Relaxed structures: P63/mmc Pt2Si3(0001) on P63/mmc NiSb(0001)

7 cells of Pt2Si3(0001) on 7 of NiSb(0001), with [4-510] along [5-4-10]; the film is strained by +0.3% and +0.3% in the plane and −0.1% along its normal. The learned potential PET-MAD placed the film on the substrate, for up to three pairs of terminations. DFT then relaxed up to 6 Å on each side of the interface, with the rest of the substrate held and the rest of the film rigid, and the same atoms of each slab alone.

The interface (35 Ni, 28 Pt, 35 Sb and 42 Si atoms), relaxed in r2SCAN+rVV10:
140
Lattice="-1.9574 10.171 0 -7.8296 -6.7807 0 0 0 35.84" pbc="T T F"
Sb -7.829 -2.263 6.524
Sb -3.914 -2.263 6.524
Sb -5.872 1.128 6.524
Sb -1.957 1.128 6.524
Sb -7.829 4.518 6.524
Sb -3.914 4.518 6.524
Sb -1.957 7.908 6.524
Ni -5.87 -3.392 7.741
Ni -7.828 -0.001 7.741
Ni -3.913 -0.001 7.741
Ni -9.785 3.389 7.741
Ni -5.87 3.389 7.741
Ni -1.956 3.389 7.741
Ni -3.913 6.779 7.741
Sb -7.827 -4.52 8.935
Sb -5.87 -1.13 8.935
Sb -1.955 -1.13 8.935
Sb -7.827 2.261 8.935
Sb -3.913 2.261 8.935
Sb -5.87 5.651 8.935
Sb -1.955 5.651 8.935
Ni -5.874 -3.392 10.281
Ni -7.831 -0.001 10.281
Ni -3.916 -0.001 10.281
Ni -0.001 -0.001 10.281
Ni -5.874 3.389 10.281
Ni -1.959 3.389 10.281
Ni -3.916 6.779 10.281
Sb -7.83 -2.26 11.527
Sb -3.915 -2.26 11.527
Sb -5.872 1.13 11.527
Sb -1.957 1.13 11.527
Sb -7.83 4.521 11.527
Sb -3.915 4.521 11.527
Sb -1.957 7.911 11.527
Ni -5.872 -3.39 12.803
Ni -7.83 0 12.803
Ni -3.915 0 12.803
Ni 0 0 12.803
Ni -5.872 3.39 12.803
Ni -1.957 3.39 12.803
Ni -3.915 6.781 12.803
Sb -7.824 -4.53 14.053
Sb -5.862 -1.108 14.08
Sb -1.946 -1.094 14.104
Sb -7.835 2.235 14.118
Sb -3.907 2.258 14.121
Sb -5.85 5.651 14.064
Sb -1.977 5.655 14.111
Ni -5.834 -3.371 15.267
Ni -3.909 0.034 15.346
Ni -5.844 3.376 15.311
Ni -1.94 3.356 15.317
Ni -7.793 -6.746 15.374
Ni -7.811 -0.033 15.352
Ni -3.961 6.833 15.375
Sb -7.788 -2.398 16.599
Sb -7.716 4.567 16.601
Sb -1.992 7.854 16.623
Sb -3.909 -2.194 16.675
Sb -5.968 1.113 16.775
Sb -1.818 1.122 16.798
Sb -3.935 4.676 16.755
Ni -5.789 -3.393 17.818
Ni -3.857 0.184 17.813
Ni -5.782 3.39 17.828
Ni -2.05 3.466 17.798
Ni -8.275 -0.372 17.866
Ni -9.195 3.098 17.894
Ni -5.333 6.143 18.597
Pt -7.319 1.551 19.34
Pt -3.848 2.343 19.347
Pt -2.839 5.824 19.258
Pt -7.996 -2.657 19.386
Pt -4.363 -1.698 19.428
Pt -7.338 4.622 19.417
Pt -1.546 -0.046 19.452
Si -4.073 7.807 19.937
Si -5.185 0.497 20.005
Si -4.867 4.404 19.976
Si -8.519 -0.46 20.123
Si -1.582 2.306 20.052
Si -8.994 3.146 20.14
Si -5.878 -3.352 20.154
Si -3.106 6.103 21.648
Si -7.333 1.205 21.688
Si -3.828 2.414 21.697
Si -7.998 -2.782 21.755
Si -4.385 -1.52 21.753
Si -1.1 -0.016 21.797
Si -7.025 4.752 21.752
Pt -8.675 -0.597 22.537
Pt -5.164 0.631 22.532
Pt -1.582 2.249 22.531
Pt -8.549 3.07 22.548
Pt -4.717 4.5 22.467
Pt -4.126 8.138 22.498
Pt -5.782 -3.266 22.591
Si -3.125 0.077 23.886
Si -6.3 2.559 23.881
Si -7.425 -5.166 23.966
Si -6.784 -1.323 23.965
Si -2.672 4.006 23.985
Si -5.697 6.39 23.974
Si -2.079 7.841 23.992
Pt -6.069 -3.497 25.239
Pt -2.434 -2.044 25.239
Pt -5.51 0.378 25.239
Pt -1.875 1.831 25.239
Pt -8.586 2.8 25.239
Pt -4.951 4.253 25.239
Pt -1.316 5.706 25.239
Si -8.307 -3.175 26.079
Si -4.672 -1.722 26.079
Si -1.037 -0.269 26.079
Si -7.748 0.7 26.079
Si -4.113 2.153 26.079
Si -7.189 4.575 26.079
Si -3.553 6.028 26.079
Si -6.072 -3.502 27.64
Si -2.437 -2.05 27.64
Si -5.513 0.372 27.64
Si -1.878 1.825 27.64
Si -8.589 2.794 27.64
Si -4.954 4.247 27.64
Si -1.319 5.7 27.64
Pt -8.309 -3.181 28.579
Pt -4.673 -1.728 28.579
Pt -1.038 -0.275 28.579
Pt -7.749 0.693 28.579
Pt -4.114 2.146 28.579
Pt -7.19 4.568 28.579
Pt -3.555 6.021 28.579
Si -7.468 -5.275 29.359
Si -6.909 -1.4 29.359
Si -3.274 0.053 29.359
Si -6.35 2.474 29.359
Si -2.715 3.927 29.359
Si -5.79 6.349 29.359
Si -2.155 7.802 29.359

The strained slab of P63/mmc Pt2Si3(0001) alone (28 Pt and 42 Si atoms), relaxed in r2SCAN+rVV10:
70
Lattice="-1.9574 10.171 0 -7.8296 -6.7807 0 0 0 23.04" pbc="T T F"
Pt -7.788 -2.906 6.54
Pt -4.152 -1.453 6.54
Pt -0.516 0.002 6.54
Pt -7.23 0.969 6.54
Pt -3.595 2.421 6.54
Pt -6.669 4.845 6.54
Pt -3.035 6.298 6.54
Si -5.548 -3.226 7.169
Si -8.626 -0.806 7.168
Si -4.99 0.647 7.169
Si -1.355 2.101 7.169
Si -8.064 3.07 7.169
Si -4.43 4.522 7.169
Si -3.869 8.399 7.169
Si -7.75 -2.91 8.879
Si -4.114 -1.456 8.879
Si -0.479 -0.003 8.879
Si -7.191 0.965 8.879
Si -3.556 2.418 8.879
Si -6.631 4.84 8.879
Si -2.997 6.293 8.879
Pt -5.51 -3.232 9.626
Pt -8.587 -0.811 9.626
Pt -4.952 0.642 9.626
Pt -1.317 2.095 9.626
Pt -8.026 3.064 9.626
Pt -4.392 4.517 9.626
Pt -3.832 8.393 9.626
Si -6.968 -5.045 11.037
Si -6.409 -1.17 11.037
Si -2.774 0.283 11.037
Si -5.849 2.705 11.037
Si -2.214 4.158 11.037
Si -5.29 6.579 11.037
Si -1.654 8.032 11.037
Pt -5.595 -3.283 12.349
Pt -8.671 -0.862 12.349
Pt -5.036 0.591 12.349
Pt -1.401 2.044 12.349
Pt -8.112 3.013 12.349
Pt -4.476 4.466 12.349
Pt -3.917 8.341 12.349
Si -7.833 -2.961 13.189
Si -4.197 -1.508 13.189
Si -0.562 -0.055 13.189
Si -7.273 0.913 13.189
Si -3.638 2.366 13.189
Si -6.714 4.788 13.189
Si -3.079 6.241 13.189
Si -5.598 -3.289 14.75
Si -8.674 -0.867 14.75
Si -5.039 0.586 14.75
Si -1.403 2.039 14.75
Si -8.114 3.007 14.75
Si -4.479 4.46 14.75
Si -3.92 8.335 14.75
Pt -7.834 -2.968 15.689
Pt -4.199 -1.515 15.689
Pt -0.564 -0.062 15.689
Pt -7.275 0.907 15.689
Pt -3.64 2.36 15.689
Pt -6.716 4.782 15.689
Pt -3.081 6.235 15.689
Si -6.994 -5.062 16.469
Si -6.435 -1.187 16.469
Si -2.799 0.266 16.469
Si -5.875 2.688 16.469
Si -2.24 4.141 16.469
Si -5.316 6.562 16.469
Si -1.681 8.015 16.469

The interface (35 Ni, 28 Pt, 35 Sb and 42 Si atoms), relaxed in r2SCAN+rVV10:
140
Lattice="-1.9574 10.171 0 -7.8296 -6.7807 0 0 0 36" pbc="T T F"
Sb -7.829 -2.263 6.545
Sb -3.914 -2.263 6.545
Sb -5.872 1.128 6.545
Sb -1.957 1.128 6.545
Sb -7.829 4.518 6.545
Sb -3.914 4.518 6.545
Sb -1.957 7.908 6.545
Ni -5.87 -3.392 7.763
Ni -7.828 -0.001 7.763
Ni -3.913 -0.001 7.763
Ni -9.785 3.389 7.763
Ni -5.87 3.389 7.763
Ni -1.956 3.389 7.763
Ni -3.913 6.779 7.763
Sb -7.827 -4.52 8.957
Sb -5.87 -1.13 8.957
Sb -1.955 -1.13 8.957
Sb -7.827 2.261 8.957
Sb -3.913 2.261 8.957
Sb -5.87 5.651 8.957
Sb -1.955 5.651 8.957
Ni -5.874 -3.392 10.303
Ni -7.831 -0.001 10.303
Ni -3.916 -0.001 10.303
Ni -0.001 -0.001 10.303
Ni -5.874 3.389 10.303
Ni -1.959 3.389 10.303
Ni -3.916 6.779 10.303
Sb -7.83 -2.26 11.549
Sb -3.915 -2.26 11.549
Sb -5.872 1.13 11.549
Sb -1.957 1.13 11.549
Sb -7.83 4.521 11.549
Sb -3.915 4.521 11.549
Sb -1.957 7.911 11.549
Ni -5.872 -3.39 12.824
Ni -7.83 0 12.824
Ni -3.915 0 12.824
Ni 0 0 12.824
Ni -5.872 3.39 12.824
Ni -1.957 3.39 12.824
Ni -3.915 6.781 12.824
Sb -7.809 -4.486 14.117
Sb -5.867 -1.136 14.115
Sb -1.938 -1.131 14.107
Sb -7.838 2.228 14.111
Sb -3.913 2.249 14.088
Sb -1.956 5.644 14.126
Sb -5.871 5.654 14.099
Ni -7.822 -6.723 15.324
Ni -3.837 0.007 15.337
Ni -5.866 3.356 15.312
Ni -1.97 3.374 15.338
Ni -3.898 6.799 15.386
Ni -5.771 -3.346 15.507
Ni -7.878 -0.041 15.48
Sb -5.847 1.028 16.544
Sb -3.961 4.528 16.623
Sb -7.72 4.563 16.645
Sb -7.788 -2.343 16.662
Sb -3.841 -2.258 16.742
Sb -1.943 1.22 16.746
Sb -1.936 8.046 16.703
Ni -7.742 -6.566 17.755
Ni -3.912 0.027 17.804
Ni -5.818 3.186 17.77
Ni -1.972 3.584 17.849
Ni -3.767 6.841 17.896
Ni -8.92 -0.64 18.144
Ni -5.807 -3.521 18.549
Si -4.235 2.039 18.956
Si -6.582 4.704 19.21
Si -8.117 -3.557 19.332
Si -4.538 -1.603 19.349
Si -3.061 5.305 19.307
Si -0.995 -0.412 19.517
Si -7.723 0.601 19.455
Pt -5.301 6.533 20.029
Pt -6.914 -5.517 20.075
Pt -6.906 -1.571 20.111
Pt -3.24 0.227 20.249
Pt -6.508 2.472 20.174
Pt -2.343 7.485 20.167
Pt -2.656 3.228 20.291
Si -5.6 -3.667 21.157
Si -5.488 0.263 21.151
Si -8.665 2.413 21.271
Si -1.19 5.29 21.357
Si -4.774 3.805 21.472
Si -1.519 1.398 21.586
Si -4.098 7.703 21.826
Pt -7.205 -5.806 22.819
Pt -6.414 -1.913 22.82
Pt -5.386 5.822 22.81
Pt -2.812 -0.413 22.877
Pt -5.891 1.98 22.861
Pt -2.207 3.559 22.899
Pt -1.698 7.344 22.85
Si -7.839 -3.625 23.707
Si -4.245 -2.204 23.706
Si -7.3 0.202 23.685
Si -3.664 1.732 23.697
Si -6.853 4.083 23.668
Si -3.163 5.597 23.709
Si -2.597 9.4 23.749
Si -7.108 -5.71 25.253
Si -6.549 -1.835 25.253
Si -2.914 -0.382 25.253
Si -5.99 2.04 25.253
Si -2.355 3.493 25.253
Si -5.431 5.914 25.253
Si -1.795 7.367 25.253
Pt -7.947 -3.613 26.11
Pt -4.311 -2.16 26.11
Pt -7.387 0.262 26.11
Pt -3.752 1.715 26.11
Pt -6.828 4.136 26.11
Pt -3.193 5.589 26.11
Pt -2.634 9.464 26.11
Si -5.71 -3.907 27.588
Si -8.786 -1.485 27.588
Si -5.151 -0.032 27.588
Si -1.516 1.421 27.588
Si -8.227 2.39 27.588
Si -4.592 3.843 27.588
Si -4.033 7.717 27.588
Pt -7.946 -3.573 28.825
Pt -4.311 -2.12 28.825
Pt -7.387 0.302 28.825
Pt -3.752 1.755 28.825
Pt -6.828 4.177 28.825
Pt -3.193 5.63 28.825
Pt -2.633 9.504 28.825
Si -7.109 -5.673 29.491
Si -6.549 -1.798 29.491
Si -2.914 -0.345 29.491
Si -5.99 2.077 29.491
Si -2.355 3.53 29.491
Si -5.431 5.951 29.491
Si -1.796 7.404 29.491

The strained slab of P63/mmc Pt2Si3(0001) alone (28 Pt and 42 Si atoms), relaxed in r2SCAN+rVV10:
70
Lattice="-1.9574 10.171 0 -7.8296 -6.7807 0 0 0 23.04" pbc="T T F"
Si -7.59 -3.222 6.541
Si -3.955 -1.769 6.541
Si -7.031 0.653 6.541
Si -3.396 2.106 6.541
Si -6.471 4.528 6.541
Si -2.836 5.981 6.541
Si -2.277 9.856 6.541
Pt -6.734 -5.298 7.189
Pt -6.175 -1.423 7.189
Pt -2.54 0.03 7.189
Pt -9.251 0.999 7.189
Pt -5.616 2.452 7.189
Pt -1.981 3.905 7.189
Pt -5.057 6.326 7.189
Si -5.396 -3.587 8.388
Si -8.472 -1.166 8.388
Si -4.837 0.287 8.388
Si -1.202 1.74 8.388
Si -7.913 2.709 8.388
Si -4.278 4.162 8.388
Si -3.718 8.037 8.388
Pt -7.081 -5.74 9.886
Pt -6.522 -1.865 9.886
Pt -2.887 -0.412 9.886
Pt -5.963 2.01 9.886
Pt -2.327 3.463 9.886
Pt -5.403 5.884 9.886
Pt -1.768 7.337 9.886
Si -7.892 -3.623 10.743
Si -4.257 -2.17 10.743
Si -7.333 0.252 10.743
Si -3.698 1.705 10.743
Si -6.774 4.127 10.743
Si -3.139 5.58 10.743
Si -2.579 9.454 10.743
Si -7.019 -5.67 12.283
Si -6.46 -1.796 12.283
Si -2.825 -0.343 12.283
Si -5.901 2.079 12.283
Si -2.265 3.532 12.283
Si -5.341 5.954 12.283
Si -1.706 7.407 12.283
Pt -7.857 -3.574 13.14
Pt -4.222 -2.121 13.14
Pt -7.298 0.301 13.14
Pt -3.663 1.754 13.14
Pt -6.739 4.176 13.14
Pt -3.104 5.629 13.14
Pt -2.544 9.503 13.14
Si -5.621 -3.867 14.617
Si -8.697 -1.446 14.617
Si -5.062 0.007 14.617
Si -1.427 1.46 14.617
Si -8.138 2.429 14.617
Si -4.503 3.882 14.617
Si -3.943 7.757 14.617
Pt -7.857 -3.533 15.854
Pt -4.222 -2.08 15.854
Pt -7.298 0.342 15.854
Pt -3.663 1.795 15.854
Pt -6.739 4.216 15.854
Pt -3.103 5.669 15.854
Pt -2.544 9.544 15.854
Si -7.019 -5.633 16.521
Si -6.46 -1.759 16.521
Si -2.825 -0.306 16.521
Si -5.901 2.116 16.521
Si -2.266 3.569 16.521
Si -5.342 5.991 16.521
Si -1.706 7.444 16.521

The interface (35 Ni, 28 Pt, 35 Sb and 42 Si atoms), relaxed in r2SCAN+rVV10:
140
Lattice="-1.9574 10.171 0 -7.8296 -6.7807 0 0 0 35.84" pbc="T T F"
Sb -7.829 -2.263 6.519
Sb -3.914 -2.263 6.519
Sb -5.872 1.128 6.519
Sb -1.957 1.128 6.519
Sb -7.829 4.518 6.519
Sb -3.914 4.518 6.519
Sb -1.957 7.908 6.519
Ni -5.87 -3.392 7.737
Ni -7.828 -0.001 7.737
Ni -3.913 -0.001 7.737
Ni -9.785 3.389 7.737
Ni -5.87 3.389 7.737
Ni -1.956 3.389 7.737
Ni -3.913 6.779 7.737
Sb -7.827 -4.52 8.931
Sb -5.87 -1.13 8.931
Sb -1.955 -1.13 8.931
Sb -7.827 2.261 8.931
Sb -3.913 2.261 8.931
Sb -5.87 5.651 8.931
Sb -1.955 5.651 8.931
Ni -5.874 -3.392 10.277
Ni -7.831 -0.001 10.277
Ni -3.916 -0.001 10.277
Ni -0.001 -0.001 10.277
Ni -5.874 3.389 10.277
Ni -1.959 3.389 10.277
Ni -3.916 6.779 10.277
Sb -7.83 -2.26 11.523
Sb -3.915 -2.26 11.523
Sb -5.872 1.13 11.523
Sb -1.957 1.13 11.523
Sb -7.83 4.521 11.523
Sb -3.915 4.521 11.523
Sb -1.957 7.911 11.523
Ni -5.872 -3.39 12.798
Ni -7.83 0 12.798
Ni -3.915 0 12.798
Ni 0 0 12.798
Ni -5.872 3.39 12.798
Ni -1.957 3.39 12.798
Ni -3.915 6.781 12.798
Sb -7.836 -4.564 14.067
Sb -5.844 -1.126 14.064
Sb -1.964 -1.136 14.11
Sb -7.843 2.237 14.08
Sb -3.907 2.252 14.077
Sb -5.886 5.658 14.082
Sb -1.989 5.66 14.061
Ni -5.874 -3.407 15.347
Ni -7.838 -0.007 15.337
Ni -5.874 3.38 15.304
Ni -1.964 3.38 15.341
Ni -3.857 0.029 15.38
Ni -3.979 6.813 15.372
Ni -1.96 10.081 15.378
Sb -7.825 -2.266 16.476
Sb -5.862 1.149 16.585
Sb -7.817 4.463 16.597
Sb -3.948 4.529 16.583
Sb -4.105 -2.103 16.763
Sb -1.744 1.194 16.753
Sb -2.011 7.678 16.764
Ni -9.506 3.083 17.845
Ni -5.845 3.376 17.814
Ni -4.367 6.664 17.839
Ni -6.098 -3.571 17.883
Ni -7.628 -0.094 17.867
Ni -3.815 0.46 17.851
Ni -1.974 3.64 17.863
Si -7.498 1.926 18.944
Si -6.339 5.515 18.92
Si -3.783 2.8 18.999
Si -7.854 -2.249 19.11
Si -4.358 -0.914 19.46
Si -0.639 0.81 19.476
Si -2.941 6.886 19.47
Pt -6.991 -4.238 20.324
Pt -6.594 -0.5 20.312
Pt -2.938 0.914 20.345
Pt -5.926 3.423 20.314
Pt -2.217 4.713 20.312
Pt -5.254 7.218 20.34
Pt -1.71 8.829 20.347
Si -5.565 -2.537 21.207
Si -1.988 -1.127 21.242
Si -8.779 -0.145 21.203
Si -5.189 1.288 21.201
Si -1.43 2.653 21.22
Si -8.119 3.82 21.217
Si -4.441 5.097 21.215
Si -6.494 -0.457 22.744
Si -5.878 3.394 22.745
Si -6.944 -4.319 22.765
Si -2.85 0.95 22.788
Si -9.496 1.969 22.785
Si -2.236 4.768 22.756
Si -5.292 7.239 22.78
Pt -5.577 -2.521 23.629
Pt -1.959 -1.14 23.647
Pt -8.738 -0.19 23.626
Pt -5.084 1.299 23.639
Pt -1.366 2.68 23.629
Pt -8.089 3.736 23.645
Pt -4.467 5.133 23.64
Si -7.867 -2.244 24.999
Si -4.232 -0.791 24.999
Si -0.597 0.662 24.999
Si -7.308 1.631 24.999
Si -3.673 3.084 24.999
Si -6.749 5.505 24.999
Si -3.114 6.958 24.999
Pt -5.629 -2.563 26.358
Pt -1.993 -1.11 26.358
Pt -8.705 -0.141 26.358
Pt -5.069 1.312 26.358
Pt -1.434 2.765 26.358
Pt -8.145 3.734 26.358
Pt -4.51 5.187 26.358
Si -7.028 -4.339 27.095
Si -3.392 -2.886 27.095
Si -6.468 -0.464 27.095
Si -2.833 0.989 27.095
Si -5.909 3.41 27.095
Si -2.274 4.863 27.095
Si -1.715 8.738 27.095
Si -5.635 -2.567 28.838
Si -2 -1.114 28.838
Si -8.711 -0.146 28.838
Si -5.076 1.307 28.838
Si -1.441 2.76 28.838
Si -8.152 3.729 28.838
Si -4.517 5.182 28.838
Pt -7.033 -4.342 29.425
Pt -3.398 -2.889 29.425
Pt -6.474 -0.468 29.425
Pt -2.838 0.985 29.425
Pt -5.914 3.407 29.425
Pt -2.279 4.86 29.425
Pt -1.72 8.735 29.425

The strained slab of P63/mmc Pt2Si3(0001) alone (28 Pt and 42 Si atoms), relaxed in r2SCAN+rVV10:
70
Lattice="-1.9574 10.171 0 -7.8296 -6.7807 0 0 0 23.04" pbc="T T F"
Si -7.872 -2.256 6.624
Si -4.236 -0.803 6.624
Si -0.601 0.65 6.624
Si -7.312 1.618 6.624
Si -3.677 3.071 6.624
Si -6.753 5.493 6.624
Si -3.118 6.946 6.624
Pt -7.028 -4.354 7.368
Pt -3.393 -2.901 7.368
Pt -6.469 -0.479 7.368
Pt -2.834 0.974 7.368
Pt -5.91 3.395 7.368
Pt -2.275 4.848 7.368
Pt -1.715 8.723 7.368
Si -5.627 -2.579 8.28
Si -1.992 -1.126 8.28
Si -8.703 -0.157 8.28
Si -5.068 1.296 8.28
Si -1.432 2.748 8.28
Si -8.144 3.717 8.28
Si -4.508 5.17 8.28
Si -7.032 -4.361 9.869
Si -3.396 -2.908 9.869
Si -6.472 -0.486 9.869
Si -2.837 0.967 9.869
Si -5.913 3.389 9.869
Si -2.278 4.842 9.869
Si -1.718 8.716 9.869
Pt -5.632 -2.586 10.673
Pt -1.997 -1.133 10.673
Pt -8.708 -0.164 10.673
Pt -5.073 1.289 10.673
Pt -1.438 2.742 10.673
Pt -8.149 3.71 10.673
Pt -4.514 5.163 10.673
Si -7.869 -2.251 12.04
Si -4.234 -0.798 12.04
Si -0.599 0.655 12.04
Si -7.31 1.624 12.04
Si -3.675 3.077 12.04
Si -6.75 5.499 12.04
Si -3.115 6.952 12.04
Pt -5.63 -2.569 13.399
Pt -1.995 -1.116 13.399
Pt -8.706 -0.148 13.399
Pt -5.071 1.305 13.399
Pt -1.436 2.758 13.399
Pt -8.147 3.727 13.399
Pt -4.512 5.18 13.399
Si -7.029 -4.346 14.136
Si -3.394 -2.893 14.136
Si -6.47 -0.471 14.136
Si -2.835 0.982 14.136
Si -5.911 3.404 14.136
Si -2.275 4.857 14.136
Si -1.716 8.732 14.136
Si -5.637 -2.574 15.879
Si -2.002 -1.121 15.879
Si -8.713 -0.152 15.879
Si -5.077 1.301 15.879
Si -1.442 2.754 15.879
Si -8.153 3.723 15.879
Si -4.518 5.176 15.879
Pt -7.034 -4.349 16.466
Pt -3.399 -2.896 16.466
Pt -6.475 -0.474 16.466
Pt -2.84 0.979 16.466
Pt -5.916 3.4 16.466
Pt -2.281 4.853 16.466
Pt -1.721 8.728 16.466
